Relaxed structures from a DFT study of I on C's site in SiC (P63mc)

They can include metastable forms and reference structures, such as a clean host or a free molecule. Learned potentials proposed many of the starting structures, and made any amorphous part.

A periodic cell (C47ISi48, atomic moments summing to 0.4 μB), relaxed in r2SCAN:
96
Lattice="0 0 10.0772 9.2335 5.3309 0 0 10.6619 0" pbc="T T T"
Si 3.087 5.334 0.003
Si 1.54 7.99 0.002
Si 4.625 13.33 0.003
Si 7.701 13.32 0.002
Si 0.002 1.776 1.843
C 1.603 2.701 1.844
C 7.637 8.033 1.837
C 0.005 10.591 1.841
C 0.006 5.326 1.886
C 3.091 5.339 1.889
C 6.161 5.33 1.886
C 1.546 7.985 1.887
C 4.609 8.001 1.885
C 3.075 10.667 1.885
C 6.15 10.67 1.884
C 4.631 13.331 1.889
C 7.696 13.314 1.888
Si 4.623 4.444 2.519
Si 1.556 4.452 2.506
Si 0.004 7.101 2.517
Si 3.082 7.109 2.523
Si 6.142 7.112 2.505
Si 1.545 9.755 2.505
Si 4.613 9.778 2.514
Si 7.684 9.786 2.505
Si 3.095 12.446 2.506
Si 6.158 12.436 2.523
Si 7.694 15.086 2.506
C 4.627 4.445 4.411
C 1.572 4.503 4.412
C 0.006 7.093 4.407
C 3.084 7.112 4.415
C 6.088 7.088 4.402
I 9.194 7.098 4.405
C 1.594 9.715 4.404
C 4.6 9.788 4.401
C 7.679 9.852 4.398
C 3.146 12.434 4.411
C 6.157 12.433 4.415
C 7.653 15.047 4.408
Si 0.001 5.341 5.045
Si 6.15 5.326 5.045
Si 3.124 5.369 5.048
Si 3.088 10.656 5.046
Si 4.671 13.342 5.048
Si 1.552 7.951 5.052
Si 4.588 8.026 5.061
Si 6.123 10.679 5.057
Si 7.695 13.275 5.055
Si 1.933 2.891 5.202
Si 0.008 10.116 5.233
Si 7.163 8.309 5.259
C 0.002 5.335 6.923
C 3.088 5.339 6.931
C 6.152 5.326 6.922
C 1.551 7.976 6.934
C 4.588 7.993 6.944
C 3.083 10.659 6.923
C 6.144 10.691 6.94
C 4.629 13.331 6.93
C 7.687 13.308 6.937
C 1.571 2.683 6.981
C 7.677 8.005 6.994
C 0.001 10.63 6.989
Si 0.004 3.568 7.555
Si 3.123 3.579 7.584
Si 1.554 6.212 7.569
Si 4.616 6.233 7.567
Si 7.684 6.211 7.558
Si 0.002 8.829 7.572
Si 3.072 8.875 7.571
Si 6.109 8.913 7.556
Si 1.554 11.544 7.554
Si 7.685 11.549 7.57
Si 4.619 11.565 7.571
Si 6.169 14.205 7.566
C 0.004 3.578 9.426
C 7.674 6.205 9.428
C 0.006 8.86 9.447
C 6.137 8.9 9.439
C 1.561 11.54 9.425
C 3.102 3.566 9.453
C 1.547 6.214 9.458
C 4.622 6.225 9.459
C 3.074 8.886 9.462
C 7.696 11.546 9.461
C 4.615 11.557 9.46
C 6.165 14.211 9.457
Si 1.541 2.666 10.031
Si 7.691 7.999 10.023
Si 0.001 10.658 10.027
Si 0.005 5.333 10.071
Si 6.155 5.327 10.071
Si 4.617 8.004 10.076
Si 3.081 10.663 10.071
Si 6.151 10.662 10.076

A periodic cell (C47ISi48, charge +2, atomic moments summing to 0.3 μB), relaxed in r2SCAN:
96
Lattice="0 0 10.0772 9.2335 5.3309 0 0 10.6619 0" pbc="T T T"
Si 3.091 5.343 0.003
Si 1.544 7.982 0.001
Si 4.604 8.003 0.001
Si 6.146 10.672 0.001
Si 4.634 13.331 0.003
Si 7.694 13.312 0.001
C 1.573 2.684 1.825
C 7.663 8.015 1.822
C 0.002 10.623 1.822
C 4.627 2.671 1.886
C 0.004 5.324 1.888
C 3.089 5.335 1.886
C 6.161 5.332 1.887
C 1.54 7.987 1.885
C 4.61 8.003 1.884
C 3.074 10.666 1.888
C 6.149 10.666 1.884
C 7.698 13.317 1.885
Si 0 1.776 2.055
Si 4.622 4.444 2.516
Si 1.552 4.458 2.497
Si 0.002 7.101 2.514
Si 3.079 7.109 2.515
Si 6.136 7.108 2.496
Si 1.549 9.755 2.497
Si 4.612 9.777 2.514
Si 7.685 9.79 2.496
Si 3.098 12.441 2.497
Si 6.157 12.438 2.515
Si 7.686 15.086 2.497
C 4.628 4.447 4.41
C 1.574 4.498 4.406
C 0.004 7.091 4.407
C 3.08 7.111 4.405
C 6.09 7.101 4.401
I 9.209 7.096 4.446
C 1.582 9.716 4.4
C 4.604 9.784 4.407
C 7.668 9.839 4.399
C 3.144 12.44 4.405
C 6.159 12.437 4.405
C 7.659 15.049 4.402
Si 0.002 5.338 5.049
Si 6.151 5.327 5.048
Si 3.125 5.377 5.042
Si 1.554 7.942 5.044
Si 4.567 8.018 5.047
Si 3.086 10.658 5.05
Si 6.117 10.699 5.045
Si 4.68 13.343 5.041
Si 7.688 13.27 5.046
Si 1.954 2.904 5.208
Si 7.217 8.275 5.232
Si 0.004 10.12 5.229
C 0.002 5.332 6.925
C 3.09 5.339 6.925
C 6.155 5.329 6.925
C 1.547 7.978 6.928
C 4.597 7.999 6.931
C 3.08 10.662 6.926
C 6.144 10.678 6.929
C 4.63 13.332 6.925
C 7.689 13.309 6.93
C 1.574 2.685 6.984
C 7.666 8.012 6.988
C 0.001 10.627 6.987
Si 0.003 3.574 7.561
Si 3.133 3.584 7.593
Si 1.552 6.211 7.566
Si 4.62 6.232 7.565
Si 7.678 6.208 7.562
Si 0.002 8.822 7.583
Si 3.069 8.88 7.567
Si 6.104 8.916 7.581
Si 1.558 11.541 7.561
Si 7.687 11.543 7.567
Si 4.616 11.563 7.567
Si 6.169 14.21 7.565
C 1.542 0.89 9.441
C 0.004 3.555 9.442
C 7.694 6.218 9.443
C 0.004 8.845 9.45
C 6.124 8.906 9.448
C 3.116 3.575 9.455
C 1.546 6.21 9.455
C 4.625 6.229 9.455
C 3.07 8.888 9.456
C 7.694 11.54 9.456
C 4.612 11.56 9.455
C 6.169 14.216 9.455
Si 1.577 2.687 10.01
Si 7.659 8.018 10.006
Si 0.001 10.619 10.006
Si 0.003 5.332 10.073
Si 6.155 5.33 10.072
Si 3.08 10.663 10.073

A periodic cell (C91ISi92, charge +3), relaxed in r2SCAN:
184
Lattice="1.5389 7.9964 10.0772 10.7724 7.9964 0 -9.2335 10.6619 0" pbc="T T T"
Si 6.154 5.341 0.009
Si -4.617 7.996 0
Si -1.546 7.986 0.013
Si 1.545 7.986 0.013
Si -3.081 10.655 0.004
Si -0.002 10.655 0.01
Si 3.077 10.657 0.003
Si -4.615 13.326 0.003
Si -1.539 13.323 0.006
Si 1.541 13.322 0.007
Si 4.627 13.32 0.009
Si 3.086 15.99 0.002
C 1.573 2.684 1.816
C 9.197 10.681 1.814
C 1.539 18.615 1.815
C 0 5.326 1.895
C 3.088 5.332 1.882
C -4.622 7.996 1.886
C -1.543 7.99 1.894
C 1.541 7.991 1.895
C 4.621 7.997 1.885
C 7.698 7.995 1.893
C -6.159 10.663 1.895
C -3.08 10.658 1.888
C -0.003 10.657 1.889
C 3.072 10.659 1.886
C 6.148 10.664 1.879
C -4.611 13.329 1.888
C -1.535 13.322 1.885
C 1.539 13.321 1.888
C 4.616 13.321 1.89
C 7.685 13.328 1.881
C -3.073 15.996 1.892
C 0.002 15.981 1.881
C 3.076 15.985 1.887
Si 10.771 9.772 1.986
Si -1.554 4.46 2.491
Si 1.553 4.46 2.492
Si -3.085 7.113 2.514
Si -0.001 7.112 2.52
Si 3.084 7.114 2.513
Si 6.152 7.107 2.519
Si -4.614 9.769 2.517
Si -1.54 9.769 2.519
Si 1.535 9.77 2.518
Si 4.607 9.773 2.51
Si 7.67 9.773 2.49
Si -6.134 12.44 2.496
Si -3.068 12.432 2.513
Si 0.002 12.431 2.519
Si 3.076 12.433 2.518
Si 6.149 12.438 2.514
Si -4.608 15.107 2.515
Si -1.541 15.094 2.512
Si 1.539 15.091 2.515
Si 4.621 15.094 2.513
Si -0.01 17.745 2.493
Si 3.087 17.748 2.496
C 1.576 4.5 4.409
C -0.002 7.108 4.412
C 3.089 7.135 4.407
C -4.623 9.776 4.41
C -1.541 9.77 4.41
C 1.528 9.771 4.41
C 4.587 9.773 4.404
C 7.628 9.772 4.407
C -6.089 12.442 4.411
C -3.05 12.423 4.406
C 0.006 12.431 4.41
C 3.077 12.433 4.411
C 6.152 12.437 4.412
C 9.194 12.495 4.408
C -4.606 15.107 4.412
C -1.556 15.076 4.407
C 1.539 15.088 4.413
C 4.635 15.08 4.407
C 7.682 15.133 4.407
C -0.031 17.704 4.41
C 3.107 17.707 4.412
C -3.076 17.77 4.413
I 1.537 20.432 4.405
Si -1.542 8.003 5.035
Si 1.537 8.004 5.032
Si 4.621 8.008 5.036
Si -3.075 10.651 5.035
Si -0.006 10.658 5.031
Si 3.056 10.66 5.032
Si 6.077 10.667 5.037
Si -4.533 13.332 5.041
Si -1.526 13.308 5.035
Si 1.54 13.309 5.037
Si 4.611 13.315 5.037
Si 7.645 13.394 5.042
Si -0.031 15.912 5.043
Si 3.109 15.914 5.044
Si -3.07 15.993 5.042
Si 6.149 16.002 5.041
Si -6.105 16.057 5.038
Si -0.003 5.355 5.05
Si -1.559 18.644 5.056
Si 4.635 18.646 5.057
Si 8.811 10.904 5.211
Si -7.275 13.57 5.213
Si 1.538 18.168 5.216
C 1.539 7.991 6.918
C -3.083 10.657 6.918
C -0.006 10.659 6.918
C 3.075 10.661 6.919
C 6.151 10.662 6.925
C -4.605 13.329 6.929
C -1.537 13.324 6.919
C 1.539 13.323 6.923
C 4.617 13.327 6.922
C 7.686 13.334 6.931
C 10.769 13.328 6.922
C -6.141 15.995 6.925
C -3.074 15.992 6.927
C -0.001 15.978 6.933
C 3.078 15.979 6.933
C 6.152 15.995 6.926
C 9.228 15.99 6.919
C -4.612 18.66 6.921
C -1.543 18.653 6.93
C 4.619 18.654 6.93
C 1.538 18.616 6.987
C -0.034 21.34 6.983
C 3.112 21.341 6.984
Si -0.005 8.882 7.535
Si 3.079 8.883 7.536
Si -1.55 11.55 7.536
Si 1.534 11.548 7.537
Si 4.612 11.556 7.543
Si -7.688 16.877 7.541
Si 7.648 11.579 7.619
Si -3.064 14.217 7.562
Si -0.001 14.197 7.563
Si 3.079 14.199 7.564
Si 6.146 14.225 7.563
Si 9.227 14.225 7.561
Si 1.538 16.82 7.625
Si -4.605 16.89 7.562
Si -1.54 16.87 7.567
Si 4.619 16.871 7.567
Si 7.693 16.881 7.555
Si -3.085 19.547 7.564
Si -0.026 19.529 7.582
Si 3.102 19.529 7.582
Si 6.164 19.544 7.562
Si 1.539 22.238 7.577
Si 4.668 22.236 7.619
C 3.081 8.882 9.432
C -1.565 11.561 9.423
C 1.537 11.55 9.433
C 4.638 11.562 9.428
C 7.695 16.881 9.45
C 10.769 16.877 9.431
C 3.08 24.847 9.425
C -3.08 14.218 9.452
C -0.001 14.209 9.456
C 3.079 14.209 9.457
C 6.158 14.22 9.453
C 9.235 14.213 9.453
C -4.616 16.883 9.454
C -1.538 16.878 9.456
C 1.538 16.864 9.486
C 4.614 16.878 9.456
C -3.077 19.548 9.455
C -0.001 19.543 9.457
C 3.075 19.543 9.457
C 6.149 19.546 9.45
C -1.544 22.219 9.481
C 1.539 22.204 9.453
C 4.629 22.212 9.48
Si 1.538 7.955 9.989
Si -0.037 10.68 9.988
Si 3.11 10.68 9.991
Si -1.546 13.331 10.068
Si 1.538 13.326 10.071
Si 4.624 13.333 10.07
Si 6.156 15.995 10.075
Si 9.23 15.991 10.067
Si -4.615 18.657 10.07
Si 7.684 18.657 10.065
Si 1.536 23.98 10.07

A periodic cell (C91ISi92, charge +1), relaxed in r2SCAN:
184
Lattice="1.5389 7.9964 10.0772 10.7724 7.9964 0 -9.2335 10.6619 0" pbc="T T T"
Si 6.152 5.337 0
Si -4.617 7.998 -0.001
Si -1.542 7.989 0.005
Si 1.538 7.991 0.005
Si -3.082 10.657 0.003
Si -0.004 10.653 0
Si 3.076 10.66 0
Si 1.54 13.325 -0.001
Si 4.623 13.324 0.001
C 1.569 2.684 1.827
C 9.201 10.68 1.822
C 1.539 18.622 1.823
C 0.001 5.328 1.887
C 3.085 5.334 1.885
C -4.621 7.997 1.886
C -1.542 7.99 1.89
C 1.541 7.992 1.89
C 4.619 8 1.885
C 7.693 7.995 1.878
C -6.158 10.666 1.886
C -3.081 10.659 1.89
C -0.003 10.658 1.885
C 3.074 10.66 1.885
C 6.15 10.665 1.878
C -4.612 13.331 1.884
C -1.538 13.325 1.881
C 1.539 13.321 1.881
C 4.614 13.325 1.881
C 7.686 13.329 1.88
C -3.074 15.996 1.888
C 0.002 15.984 1.88
C 3.077 15.987 1.882
Si 10.772 9.774 2.082
Si -1.549 4.46 2.502
Si 1.548 4.46 2.5
Si -3.084 7.112 2.52
Si -0.001 7.11 2.518
Si 3.083 7.115 2.515
Si 6.153 7.108 2.518
Si -4.617 9.771 2.518
Si -1.541 9.769 2.516
Si 1.535 9.772 2.515
Si 4.611 9.776 2.518
Si 7.675 9.768 2.501
Si -6.137 12.44 2.501
Si -3.071 12.435 2.513
Si 0 12.434 2.513
Si 3.077 12.435 2.515
Si 6.147 12.441 2.514
Si -4.608 15.108 2.515
Si -1.54 15.097 2.517
Si 1.54 15.092 2.513
Si 4.619 15.096 2.517
Si -0.013 17.753 2.5
Si 3.088 17.753 2.503
C 1.574 4.503 4.407
C 0.001 7.112 4.41
C 3.09 7.134 4.408
C -4.619 9.776 4.41
C -1.542 9.769 4.407
C 1.53 9.773 4.407
C 4.596 9.78 4.41
C 7.625 9.754 4.396
C -6.087 12.44 4.407
C -3.053 12.426 4.406
C 0.001 12.429 4.407
C 3.073 12.431 4.408
C 6.132 12.449 4.4
C 9.211 12.518 4.393
C -4.601 15.111 4.41
C -1.545 15.079 4.41
C 1.542 15.072 4.402
C 4.627 15.083 4.409
C 7.678 15.126 4.411
C -0.049 17.713 4.399
C 3.132 17.71 4.397
C -3.079 17.77 4.412
I 1.469 20.404 4.494
Si -0.005 5.351 5.044
Si -1.545 7.998 5.033
Si 1.538 8.004 5.032
Si 4.624 8.012 5.036
Si -3.076 10.653 5.034
Si -0.007 10.657 5.029
Si 3.063 10.659 5.031
Si -4.546 13.334 5.042
Si -1.528 13.314 5.034
Si 1.538 13.307 5.034
Si 4.606 13.32 5.034
Si 3.092 15.935 5.049
Si -6.11 16.047 5.039
Si -3.065 15.995 5.039
Si 6.147 15.998 5.038
Si -1.552 18.65 5.047
Si 4.631 18.647 5.049
Si 6.111 10.684 5.051
Si 7.651 13.363 5.05
Si -0.006 15.935 5.051
Si -7.294 13.561 5.198
Si 8.665 10.993 5.275
Si 1.54 18.032 5.264
C 1.539 7.995 6.917
C -3.086 10.657 6.918
C -0.008 10.659 6.916
C 3.067 10.662 6.918
C 6.124 10.655 6.939
C -4.598 13.329 6.93
C -1.538 13.321 6.919
C 1.537 13.322 6.923
C 4.615 13.323 6.922
C 10.769 13.328 6.921
C 7.68 13.362 6.943
C -6.142 16.005 6.926
C -3.074 15.994 6.925
C -0.018 15.966 6.943
C 3.094 15.966 6.941
C 6.148 16 6.924
C 9.23 15.994 6.918
C -4.611 18.661 6.921
C -1.537 18.657 6.928
C 4.613 18.659 6.926
C 1.536 18.63 6.999
C -0.017 21.333 6.999
C 3.118 21.348 6.98
Si -0.006 8.883 7.535
Si 3.082 8.885 7.537
Si -1.551 11.548 7.537
Si 1.531 11.549 7.537
Si 4.605 11.552 7.547
Si -7.691 16.88 7.54
Si 7.648 11.58 7.566
Si -3.064 14.218 7.559
Si -0.005 14.199 7.563
Si 3.081 14.199 7.563
Si 6.143 14.231 7.563
Si 9.225 14.225 7.557
Si 1.538 16.823 7.579
Si -4.605 16.891 7.556
Si -1.539 16.873 7.564
Si 4.615 16.875 7.563
Si 7.69 16.88 7.55
Si -0.009 19.542 7.579
Si 3.086 19.541 7.573
Si 6.159 19.546 7.555
Si -3.082 19.55 7.562
Si 1.537 22.223 7.57
Si 4.666 22.239 7.597
C 3.079 8.885 9.432
C -1.562 11.56 9.425
C 1.535 11.551 9.433
C 4.629 11.564 9.435
C 9.234 14.216 9.449
C 7.692 16.882 9.445
C 10.767 16.879 9.43
C 6.15 19.547 9.446
C 3.079 24.855 9.427
C -3.078 14.22 9.45
C -0.001 14.208 9.455
C 3.077 14.21 9.456
C 6.152 14.223 9.455
C -4.615 16.886 9.451
C -1.539 16.879 9.456
C 1.537 16.863 9.467
C 4.613 16.882 9.454
C -3.077 19.549 9.454
C -0.007 19.542 9.462
C 3.076 19.545 9.455
C -1.55 22.224 9.46
C 1.539 22.21 9.453
C 4.628 22.216 9.467
Si 1.537 7.965 10.004
Si -0.032 10.677 10.004
Si 3.102 10.679 10.006
Si -1.545 13.331 10.07
Si 1.538 13.326 10.069
Si 4.619 13.335 10.073
Si 6.154 15.997 10.075
Si 9.228 15.991 10.063
Si -4.614 18.661 10.067
Si 7.684 18.658 10.066
Si -3.075 21.328 10.072
Si -0.007 21.324 10.072
Si 1.536 23.984 10.07
Si 4.623 23.989 10.075

A periodic cell (C91ISi92, charge -1), relaxed in r2SCAN:
184
Lattice="1.5389 7.9964 10.0772 10.7724 7.9964 0 -9.2335 10.6619 0" pbc="T T T"
Si -1.548 7.983 0.009
Si 1.545 7.986 0.008
Si 4.617 7.998 0
Si -3.081 10.659 0.004
Si -0.004 10.657 0.005
Si 3.08 10.662 0.001
Si 1.54 13.333 0
Si 0.001 1.774 1.709
C 9.163 10.7 1.844
C 1.606 2.705 1.859
C 0.005 5.325 1.878
C 3.088 5.34 1.887
C -4.621 7.996 1.884
C -1.543 7.987 1.891
C 1.544 7.992 1.889
C 4.624 8.003 1.886
C 7.703 7.993 1.876
C -6.165 10.664 1.895
C -3.081 10.654 1.89
C -0.002 10.656 1.886
C 3.073 10.66 1.883
C 6.146 10.662 1.873
C -4.607 13.326 1.884
C -1.538 13.32 1.876
C 1.54 13.323 1.883
C 4.615 13.323 1.873
C 7.685 13.331 1.876
C -3.075 15.994 1.885
C -0.003 15.976 1.882
C 3.083 15.983 1.883
C 1.537 18.576 1.856
Si -1.551 4.447 2.506
Si 1.558 4.446 2.504
Si -3.088 7.101 2.523
Si 0.002 7.1 2.515
Si 3.091 7.113 2.512
Si 6.165 7.108 2.511
Si -4.622 9.77 2.517
Si -1.543 9.764 2.516
Si 1.539 9.77 2.515
Si 4.617 9.779 2.521
Si 7.684 9.778 2.505
Si -3.073 12.435 2.505
Si -0.001 12.435 2.508
Si 3.079 12.436 2.511
Si 6.149 12.437 2.509
Si -6.146 12.453 2.504
Si -4.611 15.104 2.51
Si -1.542 15.094 2.503
Si 1.54 15.102 2.508
Si 4.618 15.094 2.508
Si 0.004 17.748 2.502
Si 3.068 17.753 2.506
I 1.452 20.477 4.335
C 1.583 4.499 4.422
C 0.005 7.111 4.405
C 3.095 7.132 4.404
C 7.629 9.731 4.39
C -4.62 9.771 4.41
C -1.542 9.765 4.404
C 1.531 9.774 4.402
C 4.604 9.786 4.409
C -6.082 12.434 4.422
C -3.051 12.423 4.403
C 0.003 12.431 4.4
C 3.07 12.435 4.402
C 6.112 12.455 4.383
C 9.234 12.515 4.389
C -4.602 15.104 4.411
C -1.55 15.075 4.403
C 1.542 15.092 4.405
C 4.628 15.084 4.405
C 7.675 15.107 4.41
C -0.028 17.701 4.422
C 3.116 17.708 4.422
C -3.072 17.762 4.404
Si -0.006 5.346 5.043
Si -1.553 7.983 5.021
Si 1.54 8.001 5.026
Si 4.634 8.017 5.022
Si -3.075 10.649 5.031
Si -0.005 10.654 5.024
Si 3.071 10.659 5.027
Si -4.547 13.327 5.04
Si -1.527 13.308 5.031
Si 1.54 13.316 5.022
Si 4.608 13.316 5.029
Si -0.023 15.928 5.04
Si 3.107 15.931 5.041
Si -6.112 16.045 5.039
Si -3.068 15.994 5.034
Si 6.155 15.988 5.035
Si -1.552 18.653 5.046
Si 6.15 10.7 5.071
Si 7.651 13.307 5.073
Si 4.635 18.646 5.055
Si -7.349 13.519 5.183
Si 1.544 18.262 5.186
Si 8.592 11.031 5.321
C 1.541 7.993 6.906
C -3.082 10.655 6.914
C -0.009 10.661 6.903
C 3.062 10.662 6.906
C -4.595 13.329 6.93
C -1.533 13.321 6.915
C 1.538 13.333 6.9
C 4.614 13.323 6.92
C 10.767 13.327 6.924
C -6.139 16.001 6.926
C -3.069 15.991 6.923
C -0.001 15.976 6.932
C 3.079 15.977 6.932
C 6.142 16.001 6.923
C 9.225 15.99 6.897
C -4.604 18.649 6.899
C -1.539 18.658 6.933
C 4.617 18.659 6.933
C 6.099 10.643 6.958
C 7.674 13.383 6.963
C 1.544 18.607 6.987
C 0.013 21.315 7.016
C 3.124 21.344 6.983
Si -0.013 8.877 7.521
Si 3.093 8.879 7.524
Si -1.544 11.545 7.547
Si 1.531 11.558 7.523
Si 7.647 11.575 7.514
Si 7.693 16.873 7.548
Si 4.595 11.543 7.566
Si -3.058 14.216 7.56
Si 0.002 14.2 7.557
Si 3.08 14.198 7.557
Si 6.144 14.231 7.571
Si 9.22 14.227 7.56
Si 1.54 16.828 7.609
Si -7.693 16.883 7.553
Si -4.605 16.891 7.555
Si -1.536 16.878 7.562
Si 4.616 16.876 7.562
Si -0.007 19.544 7.579
Si 3.091 19.54 7.574
Si 6.167 19.545 7.559
Si -3.094 19.55 7.566
Si 1.537 22.221 7.575
Si 4.665 22.238 7.601
C 3.121 8.862 9.386
C -1.544 11.547 9.422
C 1.532 11.593 9.386
C 4.601 11.554 9.442
C -3.073 14.215 9.448
C -0.003 14.213 9.449
C 3.079 14.217 9.449
C 7.689 16.878 9.443
C 10.731 16.859 9.383
C 6.154 19.546 9.447
C -1.559 22.219 9.449
C 3.08 24.881 9.431
C 6.144 14.222 9.461
C 9.233 14.21 9.451
C -4.609 16.88 9.45
C -1.538 16.878 9.455
C 1.538 16.864 9.481
C 4.612 16.884 9.453
C -3.073 19.543 9.46
C -0.001 19.538 9.464
C 3.076 19.547 9.456
C 1.542 22.215 9.459
C 4.629 22.221 9.469
Si 1.54 8.059 10.033
Si 0.039 10.635 10.029
Si 3.024 10.633 10.036
Si -1.537 13.311 10.068
Si 1.54 13.324 10.058
Si 4.612 13.317 10.073
Si 7.688 13.322 10.068
Si -3.078 15.988 10.076
Si 9.233 15.987 10.055
Si -4.616 18.661 10.063
Si 7.704 18.657 10.065
Si -3.091 21.332 10.064
Si -0.016 21.332 10.06
Si 6.163 21.322 10.075
Si 1.547 23.999 10.068
Si 4.612 24.006 10.073

A periodic cell (C91ISi92, charge -2, atomic moments summing to 0.4 μB), relaxed in r2SCAN:
184
Lattice="1.5389 7.9964 10.0772 10.7724 7.9964 0 -9.2335 10.6619 0" pbc="T T T"
Si 3.069 5.32 0.001
Si -4.618 7.993 0.004
Si -1.546 7.986 0.006
Si 1.536 7.989 0.004
Si 4.611 8 0.001
Si -3.082 10.661 0.007
Si 3.079 10.664 0.004
Si 4.621 13.329 0
Si -0.002 1.775 1.744
C 9.158 10.701 1.848
C 1.606 2.705 1.867
C 0.003 5.323 1.883
C 3.086 5.341 1.892
C -4.625 7.996 1.889
C -1.547 7.987 1.892
C 1.54 7.993 1.89
C 4.621 8.004 1.887
C 7.697 7.997 1.87
C -6.164 10.667 1.889
C -3.084 10.655 1.894
C -0.005 10.656 1.885
C 3.073 10.661 1.887
C 6.142 10.665 1.873
C -4.608 13.328 1.886
C -1.539 13.323 1.878
C 1.537 13.321 1.879
C 4.611 13.325 1.875
C 7.682 13.331 1.879
C -3.076 15.995 1.887
C -0.004 15.977 1.88
C 3.079 15.985 1.883
C 1.533 18.574 1.854
Si -1.552 4.444 2.513
Si 1.555 4.445 2.512
Si -3.091 7.102 2.528
Si -0.002 7.1 2.516
Si 3.087 7.115 2.515
Si 6.163 7.109 2.512
Si -4.627 9.772 2.521
Si -1.544 9.764 2.516
Si 1.535 9.771 2.516
Si 4.616 9.78 2.525
Si 7.679 9.78 2.507
Si -3.073 12.436 2.508
Si -0.003 12.436 2.509
Si 3.076 12.438 2.514
Si 6.145 12.439 2.513
Si -6.147 12.453 2.51
Si -4.612 15.106 2.514
Si -1.54 15.097 2.513
Si 1.538 15.099 2.508
Si 4.611 15.097 2.519
Si -0.004 17.75 2.505
Si 3.069 17.758 2.513
C 1.583 4.503 4.426
C 0.002 7.111 4.407
C 3.093 7.133 4.407
C 7.622 9.734 4.387
C -4.62 9.772 4.414
C -1.544 9.762 4.405
C 1.531 9.774 4.404
C 4.606 9.788 4.412
C -6.08 12.441 4.425
C -3.053 12.424 4.406
C 0 12.428 4.402
C 3.068 12.434 4.405
C 6.105 12.458 4.384
C 9.236 12.517 4.389
C -4.6 15.108 4.414
C -1.543 15.077 4.41
C 1.538 15.074 4.394
C 4.613 15.089 4.413
C 7.67 15.102 4.415
C -0.062 17.707 4.399
C 3.138 17.719 4.404
C -3.077 17.763 4.405
I 1.451 20.41 4.366
Si -0.006 5.344 5.044
Si -1.558 7.98 5.022
Si 1.538 8.001 5.028
Si 4.633 8.018 5.025
Si -3.077 10.648 5.032
Si -0.008 10.655 5.026
Si 3.073 10.66 5.029
Si -4.55 13.331 5.042
Si -1.528 13.313 5.032
Si 1.536 13.315 5.023
Si 4.603 13.324 5.032
Si -6.112 16.044 5.042
Si -3.062 15.994 5.035
Si 6.145 15.985 5.037
Si -1.552 18.654 5.041
Si 6.158 10.708 5.076
Si 7.651 13.293 5.08
Si 0.004 15.951 5.055
Si 3.071 15.955 5.058
Si 4.628 18.649 5.051
Si 3.398 21.506 5.172
Si 8.605 11.026 5.311
Si 1.539 18.067 5.261
C 1.541 7.994 6.908
C -3.085 10.656 6.916
C -0.01 10.66 6.905
C 3.06 10.662 6.909
C -4.596 13.332 6.932
C -1.537 13.317 6.918
C 1.534 13.334 6.904
C 4.611 13.319 6.925
C 10.766 13.33 6.926
C -6.14 16.004 6.928
C -3.073 15.992 6.926
C -0.022 15.967 6.947
C 3.094 15.967 6.949
C 6.14 16.003 6.925
C 9.225 15.992 6.899
C -4.606 18.651 6.903
C -1.537 18.66 6.933
C 4.612 18.662 6.934
C 6.096 10.643 6.962
C 7.671 13.388 6.967
C 1.543 18.635 7.018
C 0.008 21.323 7.019
C 3.125 21.351 6.982
Si -0.013 8.877 7.524
Si 3.091 8.881 7.528
Si -1.546 11.543 7.549
Si 1.529 11.56 7.527
Si 7.647 11.577 7.506
Si 7.689 16.873 7.547
Si 4.593 11.543 7.571
Si -3.06 14.217 7.561
Si -0.006 14.201 7.563
Si 3.081 14.2 7.563
Si 6.139 14.234 7.572
Si 9.217 14.228 7.562
Si 1.538 16.834 7.568
Si -7.695 16.884 7.554
Si -4.606 16.891 7.557
Si -1.54 16.878 7.565
Si 4.611 16.876 7.565
Si -0.002 19.549 7.58
Si 3.084 19.546 7.577
Si 6.16 19.546 7.558
Si -3.091 19.55 7.567
Si 1.536 22.221 7.573
Si 4.661 22.239 7.599
C 3.118 8.862 9.39
C -1.543 11.546 9.425
C 1.53 11.593 9.39
C 4.595 11.551 9.448
C 7.684 16.879 9.442
C 10.73 16.859 9.387
C 6.153 19.549 9.447
C -1.562 22.221 9.448
C 3.078 24.883 9.432
C -3.073 14.216 9.451
C -0.004 14.21 9.455
C 3.075 14.214 9.455
C 6.14 14.222 9.464
C 9.23 14.211 9.453
C -4.61 16.882 9.453
C -1.542 16.881 9.459
C 1.534 16.861 9.471
C 4.61 16.887 9.458
C -3.074 19.545 9.46
C -0.005 19.542 9.469
C 3.079 19.549 9.461
C 1.541 22.217 9.458
C 4.628 22.223 9.469
Si 1.538 8.059 10.041
Si 0.041 10.633 10.039
Si 3.015 10.629 10.049
Si -1.538 13.311 10.072
Si 1.538 13.324 10.064
Si 7.686 13.323 10.07
Si 9.229 15.99 10.055
Si 1.534 18.648 10.075
Si -4.615 18.662 10.065
Si 7.701 18.658 10.065
Si -3.092 21.334 10.066
Si -0.019 21.334 10.062
Si 3.078 21.329 10.076
Si 1.545 23.999 10.07
Si 4.61 24.007 10.076
